Relaxed surfaces of Y3Ga5O12 (Ia-3d)

Miller indices refer to the conventional cell with roughly a = 12.3 Å. A slab's termination, or an adsorbate's site, needn't be the most stable one. Unless it was free, the lattice is the bulk crystal's, which may come from another functional.

A (100) slab with Ga16Y2O26 beyond the crystal's formula (Ga86O194Y44, net moment 2 μB), relaxed in r2SCAN:
324
Lattice="17.3695 0 0 0 17.3695 0 0 0 30.6526" pbc="T T F"
O 6.697 6.014 7.851
Ga 6.155 4.653 8.795
Ga 14.63 6.06 9.123
Ga 6.987 7.2 9.223
O 13.198 4.729 9.349
O 8.257 8.536 9.318
O 13.399 13.113 9.286
O 4.412 13.407 9.314
O 8.995 0.136 9.419
O 0.12 0.347 9.42
O 4.529 4.079 9.361
O 0.372 8.805 9.391
Ga 14.693 14.368 9.49
Ga 5.636 14.73 9.535
O 7.064 3.453 9.928
O 11.85 7.207 10.045
O 14.5 1.077 10.129
O 1.101 5.813 10.121
O 5.81 9.812 10.083
O 15.846 11.914 10.05
O 9.741 14.521 10.112
O 3.285 15.837 10.073
O 16.315 14.578 10.219
O 5.914 16.36 10.232
O 5.416 7.126 10.28
O 14.564 7.613 10.29
O 13.733 15.663 10.34
O 15.691 5.059 10.38
O 7.933 6.048 10.45
O 6.95 13.777 10.384
Ga 16.287 0.993 10.55
Ga 1.033 7.609 10.511
Ga 9.673 16.308 10.539
Ga 12.071 5.475 10.596
Ga 7.558 9.684 10.618
Y 16.398 9.768 10.643
Ga 14.097 11.913 10.608
Ga 3.208 14.09 10.642
Y 7.755 1.154 10.706
Y 1.152 16.435 10.668
Ga 5.327 3.185 10.821
Y 14.143 3.214 10.772
Y 3.155 5.389 10.776
Y 9.82 7.598 10.811
Ga 12.927 8.552 10.825
Y 5.426 11.864 10.818
Y 11.841 14.137 10.803
Ga 13.052 0.111 10.865
Ga 0.064 4.389 10.866
Ga 8.677 4.369 10.938
Ga 4.417 8.759 10.865
Ga 17.235 12.919 10.865
Ga 8.778 13.082 10.866
Ga 4.279 17.228 10.912
O 2.645 0.724 11.15
O 12.259 1.838 11.075
O 9.353 2.654 11.117
O 1.813 3.601 11.107
O 11.185 9.398 11.097
O 13.97 10.159 11.08
O 3.614 10.5 11.11
O 7.744 11.443 11.149
O 10.51 12.294 11.08
O 1.442 14.024 11.074
O 5.429 1.435 11.205
O 2.859 7.643 11.157
O 0.696 11.265 11.169
O 16.393 2.737 11.301
O 10.319 5.329 11.25
O 11.432 16.391 11.258
O 17.147 7.929 11.943
O 13.722 13.195 11.92
O 5.044 4.553 11.989
O 13.245 5.06 11.987
O 7.956 8.495 11.995
O 4.488 13.728 11.953
O 8.404 16.645 11.959
O 16.632 17.078 11.962
Ga 2.174 2.162 12.148
Ga 10.836 2.214 12.125
Ga 2.159 10.848 12.139
Ga 10.851 10.846 12.133
Y 15.24 6.507 12.187
Y 6.512 6.536 12.276
Y 6.617 15.223 12.301
Y 15.222 15.289 12.268
O 17.119 5.058 12.644
O 13.275 7.962 12.631
O 16.615 13.333 12.636
O 8.433 13.726 12.646
O 13.734 17.11 12.63
O 7.928 4.609 12.67
O 5.068 8.428 12.654
O 4.667 16.598 12.672
O 7.578 1.552 13.134
O 14.134 2.795 13.121
O 2.804 5.459 13.117
O 10.215 7.565 13.133
O 16.232 10.225 13.096
O 5.485 11.485 13.121
O 11.484 14.147 13.116
O 1.565 16.231 13.106
O 10.451 0.856 13.392
O 0.854 1.755 13.421
O 3.54 2.544 13.407
O 11.218 3.52 13.43
O 1.796 9.501 13.41
O 9.51 10.493 13.429
O 12.199 11.228 13.405
O 2.548 12.198 13.424
Ga 0.002 8.68 13.725
Ga 13.029 13.004 13.74
Ga 0.022 17.36 13.743
Ga 8.701 0.022 13.767
Ga 14.112 1.1 13.825
Y 16.31 3.231 13.762
Ga 4.33 4.33 13.818
Ga 13.021 4.346 13.757
Ga 1.097 5.44 13.828
Y 3.245 7.624 13.828
Ga 11.929 7.594 13.828
Ga 8.687 8.704 13.791
Y 14.103 9.754 13.795
Ga 16.274 11.924 13.797
Ga 4.324 13.021 13.776
Y 1.08 14.095 13.83
Ga 9.79 14.12 13.848
Ga 3.256 16.264 13.834
Y 11.91 16.327 13.792
Y 5.436 1.065 13.88
Ga 7.59 3.241 13.872
Y 9.783 5.41 13.851
Ga 5.434 9.782 13.859
Y 7.633 11.925 13.87
O 14.807 5.154 14.12
O 5.168 6.102 14.141
O 7.851 6.927 14.145
O 15.597 7.862 14.118
O 6.119 13.861 14.11
O 13.862 14.789 14.091
O 16.559 15.59 14.152
O 6.942 16.544 14.176
O 15.837 1.042 14.473
O 5.869 3.259 14.519
O 11.96 5.882 14.506
O 1.064 7.151 14.503
O 7.149 9.756 14.527
O 14.558 11.968 14.483
O 3.278 14.549 14.509
O 9.747 15.842 14.495
O 3.606 0.23 15.048
O 12.766 0.739 15.032
O 0.752 4.082 15.028
O 12.283 8.934 15.041
O 0.222 12.287 15.037
O 8.933 3.608 15.062
O 4.095 9.426 15.062
O 9.426 12.796 15.067
Y 2.171 2.155 15.326
Y 10.856 2.181 15.326
Ga 15.201 6.507 15.299
Y 2.171 10.845 15.326
Y 10.856 10.854 15.326
Ga 6.521 15.178 15.343
Ga 15.191 15.178 15.31
Ga 6.511 6.507 15.354
O 0.736 0.23 15.604
O 8.945 0.739 15.621
O 12.779 3.608 15.59
O 3.591 4.082 15.625
O 9.429 8.934 15.612
O 0.248 9.426 15.591
O 4.12 12.287 15.616
O 12.286 12.796 15.586
O 15.843 3.259 16.134
O 9.752 5.882 16.146
O 3.278 7.151 16.15
O 14.563 9.756 16.126
O 1.064 14.549 16.143
O 5.875 1.042 16.18
O 7.154 11.968 16.17
O 11.965 15.842 16.158
O 6.905 5.154 16.532
O 16.544 6.102 16.512
O 13.861 6.927 16.507
O 6.115 7.862 16.535
O 15.593 13.861 16.542
O 5.153 15.59 16.501
O 14.77 16.544 16.477
O 7.85 14.789 16.562
Ga 7.6 1.1 16.828
Y 16.276 1.065 16.772
Ga 14.122 3.241 16.781
Ga 0.012 4.33 16.834
Ga 3.245 5.44 16.824
Y 11.929 5.41 16.801
Y 1.098 7.624 16.825
Ga 9.783 7.594 16.824
Ga 16.278 9.782 16.794
Y 14.079 11.925 16.783
Y 3.262 14.095 16.823
Ga 11.922 14.12 16.805
Ga 1.087 16.264 16.818
Ga 13.011 0.022 16.886
Y 5.402 3.231 16.89
Ga 8.691 4.346 16.896
Ga 4.341 8.68 16.928
Ga 13.025 8.704 16.861
Y 7.608 9.754 16.858
Ga 5.438 11.924 16.856
Ga 0.019 13.021 16.877
Ga 8.683 13.004 16.913
Y 9.802 16.327 16.861
Ga 4.32 17.36 16.91
O 3.488 1.755 17.232
O 0.802 2.544 17.246
O 10.494 3.52 17.223
O 2.546 9.501 17.242
O 12.202 10.493 17.223
O 9.513 11.228 17.247
O 1.795 12.198 17.229
O 11.261 0.856 17.261
O 14.134 1.552 17.518
O 7.578 2.795 17.531
O 1.538 5.459 17.535
O 11.497 7.565 17.519
O 16.227 11.485 17.532
O 10.228 14.147 17.537
O 2.778 16.231 17.546
O 5.48 10.225 17.557
O 13.784 4.609 17.982
O 4.592 5.058 18.008
O 8.437 7.962 18.021
O 16.643 8.428 17.999
O 5.097 13.333 18.017
O 13.279 13.726 18.007
O 17.045 16.598 17.98
O 7.978 17.11 18.023
Y 15.2 6.536 18.377
Y 15.095 15.223 18.351
Y 6.489 15.289 18.385
Ga 2.168 2.162 18.505
Ga 10.876 2.214 18.528
Y 6.472 6.507 18.466
Ga 2.183 10.848 18.514
Ga 10.86 10.846 18.52
O 16.668 4.553 18.664
O 8.466 5.06 18.665
O 4.564 7.929 18.709
O 13.756 8.495 18.658
O 7.99 13.195 18.733
O 17.224 13.728 18.699
O 13.308 16.645 18.693
O 5.08 17.078 18.691
O 16.283 1.435 19.448
O 5.318 2.737 19.351
O 11.393 5.329 19.403
O 10.28 16.391 19.395
O 1.697 0.724 19.503
O 12.359 2.654 19.535
O 2.53 3.601 19.546
O 1.483 7.643 19.496
O 0.728 10.5 19.542
O 3.646 11.265 19.483
O 13.967 11.443 19.503
O 9.453 1.838 19.578
O 10.527 9.398 19.556
O 7.742 10.159 19.573
O 11.202 12.294 19.573
O 2.9 14.024 19.578
Ga 13.034 4.369 19.715
Ga 0.064 17.228 19.74
Ga 8.66 0.111 19.788
Ga 16.385 3.185 19.832
Ga 4.278 4.389 19.787
Y 11.891 7.598 19.842
Ga 8.785 8.552 19.828
Ga 17.295 8.759 19.788
Y 16.286 11.864 19.835
Ga 4.477 12.919 19.788
Ga 12.934 13.082 19.787
Y 9.871 14.137 19.849
Y 13.956 1.154 19.947
Y 7.569 3.214 19.881
Y 1.187 5.389 19.877
Ga 14.154 9.684 20.035
Y 5.314 9.768 20.01
Ga 7.615 11.913 20.045
Ga 1.135 14.09 20.011
Y 3.19 16.435 19.984
Ga 5.425 0.993 20.103
Ga 9.641 5.475 20.057
Ga 3.309 7.609 20.142
Ga 12.039 16.308 20.114
O 13.779 6.048 20.203
O 6.021 5.059 20.272
O 14.762 13.777 20.268
O 7.979 15.663 20.313
O 16.296 7.126 20.373
O 7.148 7.613 20.362
O 5.397 14.578 20.434
O 15.798 16.36 20.421
O 7.212 1.077 20.524
O 3.242 5.813 20.531
O 11.971 14.521 20.541
O 9.862 7.207 20.607
O 15.902 9.812 20.57
O 5.866 11.914 20.602
O 1.057 15.837 20.58
O 14.648 3.453 20.724
Ga 16.076 14.73 21.117
O 12.717 0.136 21.234
O 4.222 0.347 21.233
Ga 7.018 14.368 21.163
O 17.183 4.079 21.292
O 8.514 4.729 21.304
O 13.455 8.536 21.334
O 3.97 8.805 21.262
O 17.3 13.407 21.338
Ga 14.725 7.2 21.43
O 8.313 13.113 21.367
Ga 7.082 6.06 21.53
Ga 15.557 4.653 21.857
O 15.015 6.014 22.802

A (100) slab with Ga9YO14 beyond the crystal's formula (Ga44O98Y22, net moment 2 μB), relaxed in r2SCAN:
164
Lattice="12.2821 0 0 0 12.2821 0 0 0 30.6526" pbc="T T F"
O 0.485 8.983 7.843
Ga 1.078 7.638 8.781
Ga 6.051 2.341 9.134
Ga 12.132 10.018 9.221
O 0.315 6.088 9.342
O 12.09 11.861 9.331
O 5.985 0.39 9.356
O 6.291 6.464 9.398
O 2.564 7.413 9.915
O 3.295 1.171 10.062
O 8.946 4.892 10.099
O 9.446 11.044 10.079
O 4.905 3.398 10.294
O 11.069 8.858 10.276
O 7.511 2.394 10.397
O 1.346 9.865 10.442
Ga 7.633 6.11 10.502
Ga 4.667 0.094 10.607
Ga 10.775 12.172 10.632
Y 4.702 6.218 10.679
Y 1.577 0.011 10.809
Ga 1.515 6.002 10.801
Y 10.709 6.056 10.755
Y 7.709 12.277 10.772
Ga 3.12 2.876 10.86
Ga 9.226 3.171 10.858
Ga 3.064 9.184 10.93
Ga 9.191 9.326 10.855
O 1.294 2.295 11.098
O 11.023 3.837 11.091
O 8.89 7.422 11.135
O 4.752 8.445 11.118
O 7.389 9.967 11.088
O 9.704 1.273 11.2
O 2.789 4.811 11.198
O 3.54 11.032 11.248
O 6.507 5.443 11.928
O 5.791 0.646 11.997
O 0.346 6.777 11.97
O 11.921 11.608 11.995
Ga 0.004 3.042 12.137
Ga 6.112 9.199 12.115
Y 6.183 3.079 12.202
Y 12.272 9.214 12.264
O 8.548 3.38 12.647
O 9.906 9.526 12.64
O 3.787 2.71 12.652
O 2.357 8.845 12.664
O 1.896 0.272 13.128
O 10.404 5.837 13.099
O 4.27 6.429 13.109
O 8.05 11.98 13.115
O 11.621 1.843 13.433
O 0.697 4.284 13.393
O 6.821 7.974 13.377
O 5.468 10.399 13.433
Ga 6.159 6.134 13.732
Ga 3.083 1.497 13.841
Y 9.251 1.534 13.827
Y 3.101 4.571 13.824
Ga 9.224 4.616 13.828
Ga 0 6.11 13.792
Y 9.189 7.679 13.816
Y 3.113 10.716 13.844
Ga 9.211 10.746 13.843
Ga 0.003 12.277 13.788
Ga 6.153 12.259 13.765
Ga 3.094 7.633 13.852
O 6.839 1.823 14.128
O 5.493 4.298 14.121
O 11.622 7.958 14.13
O 0.672 10.433 14.144
O 4.318 0.309 14.513
O 7.987 5.804 14.496
O 1.844 6.441 14.493
O 10.455 11.93 14.515
O 2.384 2.702 15.043
O 9.926 3.426 15.047
O 3.778 8.837 15.057
O 8.522 9.541 15.053
Y 0.014 3.057 15.326
Ga 6.164 3.059 15.311
Ga 0.011 9.189 15.342
Y 6.162 9.191 15.326
O 0.368 0.686 15.61
O 11.927 5.426 15.605
O 5.812 6.831 15.6
O 6.516 11.575 15.595
O 3.422 4.897 16.138
O 2.761 11.035 16.14
O 8.912 1.226 16.159
O 9.548 7.366 16.157
O 4.92 2.398 16.508
O 7.395 3.731 16.522
O 1.247 8.514 16.524
O 11.054 9.86 16.531
Y 1.536 6.102 16.826
Ga 4.607 6.141 16.81
Ga 10.736 6.129 16.825
Y 7.673 6.163 16.837
Y 4.636 12.239 16.808
Ga 1.574 12.27 16.812
Ga 7.72 12.258 16.801
Y 10.782 12.252 16.829
Ga 3.076 3.067 16.865
Ga 9.242 3.07 16.861
Ga 3.093 9.199 16.887
Ga 9.219 9.193 16.92
O 1.227 3.732 17.22
O 4.954 9.885 17.22
O 11.069 2.374 17.26
O 7.378 8.531 17.276
O 2.798 1.175 17.525
O 3.373 7.303 17.537
O 8.924 11.082 17.544
O 9.515 4.949 17.554
O 6.507 0.714 17.989
O 5.827 5.446 18.012
O 11.972 6.804 18.006
O 0.36 11.565 18
Y 6.138 3.08 18.388
Ga 0.028 3.066 18.515
Ga 6.154 9.241 18.538
Y 12.274 9.17 18.45
O 8.575 2.725 18.683
O 3.745 3.432 18.657
O 9.91 8.846 18.724
O 2.425 9.561 18.656
O 4.321 11.813 19.404
O 10.542 0.281 19.455
O 1.797 5.649 19.453
O 7.931 6.462 19.518
O 6.908 10.601 19.535
O 0.775 1.777 19.555
O 11.516 4.329 19.561
O 5.385 7.964 19.564
Ga 6.169 0.007 19.723
Y 3.059 1.494 19.843
Ga 12.182 6.127 19.794
Ga 6.027 6.162 19.797
Ga 0.195 12.232 19.793
Ga 9.35 1.556 19.852
Y 9.297 4.644 19.898
Y 3.076 7.643 19.88
Ga 3.181 4.578 20.021
Ga 2.976 10.685 20.045
Y 9.134 10.651 19.974
O 5.488 1.724 20.211
Ga 9.242 7.719 20.151
O 0.676 7.842 20.256
O 6.494 4.284 20.376
O 11.955 10.448 20.358
O 4.308 5.907 20.574
O 10.461 6.406 20.554
O 1.899 12.058 20.59
O 7.939 0.507 20.738
O 9.265 2.755 21.311
O 3.492 3.262 21.321
O 8.889 9.062 21.255
O 2.681 9.367 21.297
Ga 5.334 3.22 21.432
Ga 0.729 9.301 21.519
Ga 7.715 1.993 21.872
O 6.369 2.585 22.809

A (100) slab with Ga3Y5O12 beyond the crystal's formula (Ga38O96Y26), relaxed in r2SCAN:
160
Lattice="12.2821 0 0 0 12.2821 0 0 0 27.5821" pbc="T T F"
Y 0 3.071 7.839
Y 6.141 9.212 7.839
O 11.963 0.889 7.989
O 0.319 5.252 7.989
O 6.46 7.03 7.989
O 5.822 11.393 7.989
O 3.338 1.225 8.595
O 8.944 4.916 8.595
O 2.803 7.366 8.595
O 9.479 11.057 8.595
O 7.488 2.262 8.88
O 4.794 3.879 8.88
O 10.935 8.403 8.88
O 1.347 10.02 8.88
Ga 10.757 0.022 9.106
Ga 1.525 6.119 9.106
Ga 7.666 6.163 9.106
Ga 4.616 12.26 9.106
Y 7.672 0.054 9.258
Y 4.61 6.087 9.258
Y 10.751 6.195 9.258
Y 1.531 12.228 9.258
Ga 3.229 3.009 9.361
Ga 9.053 3.132 9.361
Ga 2.912 9.15 9.361
Ga 9.37 9.274 9.361
O 1.301 2.582 9.45
O 10.981 3.559 9.45
O 4.84 8.723 9.45
O 7.442 9.7 9.45
O 9.596 1.225 9.903
O 2.687 4.916 9.903
O 8.828 7.366 9.903
O 3.455 11.057 9.903
O 5.778 0.669 10.385
O 6.504 5.472 10.385
O 0.363 6.81 10.385
O 11.919 11.613 10.385
Y 6.141 3.071 10.503
Y 0 9.212 10.503
Ga 0 3.071 10.731
Ga 6.141 9.212 10.731
O 3.789 2.702 11.132
O 8.493 3.439 11.132
O 2.352 8.843 11.132
O 9.93 9.58 11.132
O 1.822 0.366 11.556
O 10.46 5.775 11.556
O 4.319 6.507 11.556
O 7.963 11.916 11.556
O 11.625 1.839 11.904
O 0.657 4.302 11.904
O 6.798 7.98 11.904
O 5.484 10.443 11.904
Ga 6.113 0.029 12.238
Ga 6.169 6.112 12.238
Ga 0.028 6.17 12.238
Ga 12.254 12.253 12.238
Ga 3.056 1.515 12.315
Y 9.188 1.539 12.262
Y 3.094 4.602 12.262
Ga 9.226 4.626 12.315
Ga 3.085 7.656 12.315
Y 9.235 7.68 12.262
Y 3.047 10.743 12.262
Ga 9.197 10.767 12.315
O 6.804 1.827 12.583
O 5.478 4.314 12.583
O 11.619 7.968 12.583
O 0.663 10.455 12.583
O 4.284 0.314 12.953
O 7.998 5.827 12.953
O 1.857 6.455 12.953
O 10.425 11.968 12.953
O 2.376 2.738 13.505
O 9.906 3.403 13.505
O 3.765 8.879 13.505
O 8.517 9.544 13.505
Y 0 3.071 13.791
Ga 6.141 3.071 13.791
Ga 0 9.212 13.791
Y 6.141 9.212 13.791
O 0.333 0.695 14.077
O 11.95 5.446 14.077
O 5.809 6.836 14.077
O 6.474 11.587 14.077
O 8.898 1.213 14.629
O 3.385 4.928 14.629
O 9.526 7.354 14.629
O 2.757 11.069 14.629
O 4.898 2.407 14.999
O 7.384 3.734 14.999
O 1.243 8.549 14.999
O 11.039 9.875 14.999
Ga 1.555 0.015 15.267
Y 4.609 0.023 15.32
Ga 9.183 3.043 15.345
Ga 3.1 3.098 15.345
Y 7.673 6.118 15.32
Ga 10.727 6.126 15.267
Y 1.532 6.164 15.32
Ga 4.586 6.156 15.267
Ga 3.041 9.239 15.345
Ga 9.241 9.184 15.345
Ga 7.696 12.267 15.267
Y 10.75 12.259 15.32
O 11.051 2.413 15.679
O 1.231 3.728 15.679
O 7.372 8.554 15.679
O 4.91 9.869 15.679
O 2.704 1.248 16.027
O 9.578 4.893 16.027
O 3.437 7.389 16.027
O 8.846 11.034 16.027
O 6.509 0.719 16.45
O 5.773 5.423 16.45
O 11.914 6.86 16.45
O 0.368 11.564 16.45
Ga 0 3.071 16.851
Ga 6.141 9.212 16.851
Y 6.141 3.071 17.079
Y 0 9.212 17.079
O 8.543 2.708 17.197
O 3.739 3.434 17.197
O 9.88 8.849 17.197
O 2.402 9.575 17.197
O 10.436 0.384 17.679
O 1.846 5.757 17.679
O 7.987 6.525 17.679
O 4.295 11.898 17.679
O 0.488 1.769 18.132
O 11.794 4.372 18.132
O 5.653 7.91 18.132
O 6.63 10.513 18.132
Ga 6.203 0.158 18.221
Ga 6.079 5.983 18.221
Ga 12.22 6.299 18.221
Ga 0.062 12.124 18.221
Y 3.124 1.539 18.324
Y 9.158 4.602 18.324
Y 3.017 7.68 18.324
Y 9.265 10.743 18.324
Ga 9.234 1.546 18.476
Ga 3.048 4.595 18.476
Ga 9.189 7.687 18.476
Ga 3.093 10.736 18.476
O 5.333 1.723 18.702
O 6.949 4.418 18.702
O 0.808 7.864 18.702
O 11.474 10.559 18.702
O 7.987 0.268 18.988
O 4.295 5.873 18.988
O 10.437 6.409 18.988
O 1.846 12.014 18.988
O 10.101 2.751 19.593
O 2.181 3.39 19.593
O 8.322 8.892 19.593
O 3.96 9.531 19.593
Y 0 3.071 19.743
Y 6.141 9.212 19.743

A (100) slab with Ga5YO10 beyond the crystal's formula (Ga80O190Y46), relaxed in r2SCAN:
316
Lattice="17.3695 0 0 0 17.3695 0 0 0 27.5821" pbc="T T F"
O 8.584 8.742 7.738
Y 2.19 2.073 7.822
O 13.039 4.655 7.788
O 9.079 0.07 7.903
O 0.331 8.778 7.926
O 3.805 12.891 7.918
O 0.419 0.857 7.961
O 3.875 3.527 7.997
Ga 14.176 6.058 8.027
Ga 6.963 7.984 8.177
O 7.106 3.305 8.512
O 5.268 7.416 8.543
O 14.581 1.099 8.555
O 0.978 5.729 8.592
O 11.957 7.059 8.587
O 6.391 9.995 8.59
O 3.216 15.938 8.605
O 14.536 7.68 8.691
O 15.623 11.944 8.689
O 9.936 14.465 8.673
O 15.534 5.109 8.837
O 7.786 6.348 8.893
O 16.744 14.771 8.921
O 13.726 15.688 8.907
Ga 0.924 7.542 9.042
Ga 8.178 10.095 9.031
O 6.949 13.348 9.031
O 6.132 16.619 8.967
Ga 16.331 1.081 9.064
Ga 5.371 3.272 9.083
Ga 11.871 5.303 9.143
Y 5.265 11.913 9.105
O 12.078 12.033 9.06
Ga 3.287 14.138 9.089
Ga 9.756 16.297 9.1
Y 7.619 1.029 9.192
Y 9.826 7.563 9.243
Y 16.392 9.88 9.198
Ga 13.136 0.062 9.342
Y 14.072 3.136 9.31
Ga 8.509 4.224 9.331
Y 3.055 5.254 9.275
O 9.315 11.491 9.295
Ga 8.724 13.252 9.269
Y 12.097 14.274 9.283
Y 1.066 16.213 9.274
Ga 17.244 4.434 9.387
Ga 12.915 8.534 9.418
Ga 4.203 8.661 9.405
Ga 13.909 11.817 9.4
Ga 17.157 13.006 9.362
Ga 4.428 17.191 9.381
O 2.721 0.889 9.486
O 12.292 1.802 9.543
O 1.595 3.406 9.455
O 3.58 10.351 9.511
O 0.688 11.353 9.548
O 9.361 2.563 9.607
O 10.115 5.263 9.594
O 11.231 9.326 9.581
O 2.734 7.498 9.705
O 5.344 1.582 9.831
O 16.304 2.819 9.811
O 11.451 16.459 9.844
O 14.088 10.016 9.869
O 1.605 14.061 9.898
O 5.015 4.669 10.319
O 13.17 5.027 10.44
O 8.116 8.72 10.353
Ga 10.987 10.975 10.354
O 4.569 13.781 10.429
O 16.681 17.196 10.382
O 17.064 7.896 10.454
O 13.872 13.341 10.475
Y 15.221 15.238 10.547
O 8.485 16.557 10.451
Ga 10.829 2.144 10.59
Ga 2.136 10.878 10.552
Y 6.522 15.117 10.558
Ga 2.154 2.133 10.742
Y 6.478 6.475 10.689
Y 15.218 6.559 10.802
O 7.895 4.613 11.092
O 5.052 8.373 11.088
O 8.495 13.669 11.117
O 13.799 17.158 11.123
O 17.069 5.073 11.151
O 13.294 7.854 11.172
O 16.621 13.29 11.17
O 4.577 16.604 11.16
O 2.737 5.359 11.549
O 5.52 11.47 11.496
O 11.471 14.11 11.506
O 7.597 1.506 11.582
O 14.117 2.813 11.634
O 10.234 7.52 11.591
O 16.287 10.222 11.618
O 1.55 16.335 11.573
O 1.77 9.497 11.824
O 12.216 11.277 11.819
O 10.47 0.85 11.896
O 0.805 1.796 11.912
O 3.497 2.589 11.886
O 11.219 3.524 11.867
O 9.586 10.572 11.862
O 2.59 12.139 11.86
Y 5.458 1.027 12.24
Ga 4.35 4.331 12.224
Ga 0.003 8.706 12.238
Ga 8.746 8.811 12.173
Ga 5.447 9.788 12.246
Ga 4.348 13.037 12.202
Ga 13.036 13.067 12.209
Y 1.095 14.088 12.244
Ga 8.699 17.323 12.217
Ga 17.342 17.363 12.249
Ga 14.117 1.099 12.342
Ga 7.605 3.201 12.261
Y 16.26 3.25 12.347
Ga 12.988 4.331 12.262
Ga 1.068 5.432 12.336
Y 9.758 5.39 12.289
Y 3.235 7.603 12.296
Y 14.09 9.761 12.283
Ga 16.291 11.922 12.328
Ga 9.807 14.131 12.311
Ga 3.231 16.257 12.341
Y 11.947 16.321 12.259
Ga 11.909 7.585 12.358
Y 7.608 11.992 12.418
O 7.82 6.965 12.485
O 14.771 5.193 12.631
O 5.125 6.087 12.599
O 6.123 13.83 12.625
O 13.826 14.839 12.601
O 16.548 15.627 12.578
O 6.909 16.529 12.579
O 15.604 7.864 12.656
O 5.872 3.277 12.899
O 7.156 9.77 12.942
O 14.552 11.947 12.943
O 15.84 1.088 12.985
O 11.959 5.862 13.013
O 1.075 7.148 12.971
O 3.262 14.541 12.97
O 9.782 15.838 12.963
O 3.596 0.266 13.509
O 12.771 0.732 13.525
O 8.918 3.596 13.486
O 0.73 4.089 13.527
O 12.287 8.942 13.534
O 4.094 9.4 13.464
O 0.262 12.269 13.538
O 9.439 12.832 13.566
Ga 6.534 6.529 13.731
Y 2.171 2.15 13.791
Y 10.856 2.142 13.791
Y 2.171 10.865 13.791
Y 10.856 10.921 13.791
Ga 6.516 15.209 13.805
Ga 15.196 15.209 13.777
Ga 15.178 6.529 13.851
O 9.425 8.942 14.048
O 4.081 12.269 14.044
O 12.273 12.832 14.016
O 0.746 0.266 14.074
O 8.94 0.732 14.057
O 12.794 3.596 14.096
O 3.613 4.089 14.056
O 0.248 9.4 14.118
O 5.872 1.088 14.597
O 9.753 5.862 14.569
O 3.267 7.148 14.611
O 14.556 9.77 14.64
O 7.16 11.947 14.639
O 1.08 14.541 14.612
O 11.93 15.838 14.619
O 15.839 3.277 14.683
O 6.108 7.864 14.926
O 6.94 5.193 14.951
O 16.587 6.087 14.983
O 15.589 13.83 14.957
O 7.886 14.839 14.982
O 5.164 15.627 15.004
O 14.803 16.529 15.003
O 13.892 6.965 15.097
Ga 7.595 1.099 15.24
Y 5.452 3.25 15.235
Ga 3.275 5.432 15.246
Ga 9.803 7.585 15.224
Y 14.104 11.992 15.164
Ga 1.112 16.257 15.241
Y 16.254 1.027 15.343
Ga 14.107 3.201 15.321
Ga 8.724 4.331 15.32
Y 11.954 5.39 15.293
Y 1.107 7.603 15.286
Ga 4.34 8.706 15.344
Y 7.622 9.761 15.299
Ga 16.265 9.788 15.337
Ga 5.421 11.922 15.254
Y 3.248 14.088 15.338
Ga 11.905 14.131 15.271
Y 9.765 16.321 15.323
Ga 4.37 17.363 15.333
Ga 17.362 4.331 15.358
Ga 12.966 8.811 15.409
Ga 17.364 13.037 15.38
Ga 8.676 13.067 15.373
Ga 13.013 17.323 15.365
O 11.242 0.85 15.686
O 3.538 1.796 15.67
O 0.845 2.589 15.696
O 10.492 3.524 15.715
O 12.126 10.572 15.721
O 1.752 12.139 15.722
O 2.573 9.497 15.758
O 9.496 11.277 15.763
O 7.595 2.813 15.949
O 14.115 1.506 16
O 1.605 5.359 16.033
O 11.478 7.52 15.991
O 5.424 10.222 15.964
O 2.792 16.335 16.009
O 16.192 11.47 16.086
O 10.241 14.11 16.076
O 4.643 5.073 16.431
O 8.418 7.854 16.41
O 5.091 13.29 16.413
O 17.135 16.604 16.422
O 13.816 4.613 16.49
O 16.66 8.373 16.494
O 13.217 13.669 16.465
O 7.913 17.158 16.459
Ga 2.188 2.133 16.84
Y 6.494 6.559 16.781
Y 15.234 6.475 16.893
Ga 10.883 2.144 16.992
Ga 2.207 10.878 17.03
Y 15.19 15.117 17.024
Y 6.491 15.238 17.035
O 8.542 5.027 17.142
O 4.648 7.896 17.128
O 7.839 13.341 17.108
O 13.227 16.557 17.131
O 13.596 8.72 17.229
Ga 10.725 10.975 17.228
O 17.143 13.781 17.153
O 5.03 17.196 17.2
O 16.697 4.669 17.263
O 7.624 10.016 17.713
O 2.737 14.061 17.684
O 10.261 16.459 17.738
O 16.368 1.582 17.751
O 5.408 2.819 17.772
O 1.609 7.498 17.877
O 9.42 1.802 18.039
O 12.351 2.563 17.976
O 11.597 5.263 17.988
O 10.481 9.326 18.001
O 3.654 11.353 18.034
O 1.622 0.889 18.097
O 2.747 3.406 18.127
O 0.762 10.351 18.071
Ga 8.576 0.062 18.24
Ga 4.468 4.434 18.195
Ga 8.797 8.534 18.164
Ga 0.14 8.661 18.177
Ga 7.803 11.817 18.182
Ga 4.555 13.006 18.22
Ga 17.284 17.191 18.201
Y 7.639 3.136 18.272
Ga 13.203 4.224 18.251
Y 1.287 5.254 18.307
Y 11.886 7.563 18.339
O 12.396 11.491 18.287
Ga 12.988 13.252 18.313
Y 9.615 14.274 18.299
Y 3.277 16.213 18.308
Y 14.093 1.029 18.39
Ga 9.841 5.303 18.439
Y 5.32 9.88 18.384
Ga 5.381 1.081 18.518
Ga 16.341 3.272 18.499
Ga 3.419 7.542 18.54
Y 16.447 11.913 18.477
O 9.634 12.033 18.522
Ga 1.056 14.138 18.494
Ga 11.956 16.297 18.482
Ga 13.534 10.095 18.551
O 14.763 13.348 18.551
O 15.58 16.619 18.615
O 6.178 5.109 18.745
O 13.926 6.348 18.689
O 4.968 14.771 18.661
O 7.986 15.688 18.675
O 7.176 7.68 18.891
O 6.089 11.944 18.893
O 11.776 14.465 18.909
O 7.131 1.099 19.028
O 3.365 5.729 18.99
O 9.755 7.059 18.995
O 16.444 7.416 19.04
O 15.32 9.995 18.992
O 1.126 15.938 18.977
O 14.606 3.305 19.07
Ga 14.749 7.984 19.405
O 3.923 0.857 19.621
O 0.467 3.527 19.585
Ga 7.536 6.058 19.555
O 12.633 0.07 19.679
O 4.011 8.778 19.656
O 0.538 12.891 19.664
Y 2.152 2.073 19.76
O 8.673 4.655 19.794
O 13.128 8.742 19.844
